Relaxed crystal structures

CaCu6As2 (P4/mmm), relaxed in r2SCAN:
{"group": "P4/mmm", "cell": {"a": 3.99, "c": 8.589}, "sites": [["Ca", "1a", 0, 0, 0], ["Cu", "1b", 0, 0, 0.5], ["Cu", "1d", 0.5, 0.5, 0.5], ["Cu", "4i", 0, 0.5, 0.3262], ["As", "2h", 0.5, 0.5, 0.1702]]}

BaCu6As2 (P4/mmm), relaxed in PBEsol:
{"group": "P4/mmm", "cell": {"a": 4.128, "c": 8.633}, "sites": [["Ba", "1a", 0, 0, 0], ["Cu", "1b", 0, 0, 0.5], ["Cu", "1d", 0.5, 0.5, 0.5], ["Cu", "4i", 0, 0.5, 0.3395], ["As", "2h", 0.5, 0.5, 0.197]]}

Pr2CuAg (P4/mmm), relaxed in r2SCAN:
{"group": "P4/mmm", "cell": {"a": 3.676, "c": 7.417}, "sites": [["Pr", "2g", 0, 0, 0.2356], ["Cu", "1c", 0.5, 0.5, 0], ["Ag", "1d", 0.5, 0.5, 0.5]]}
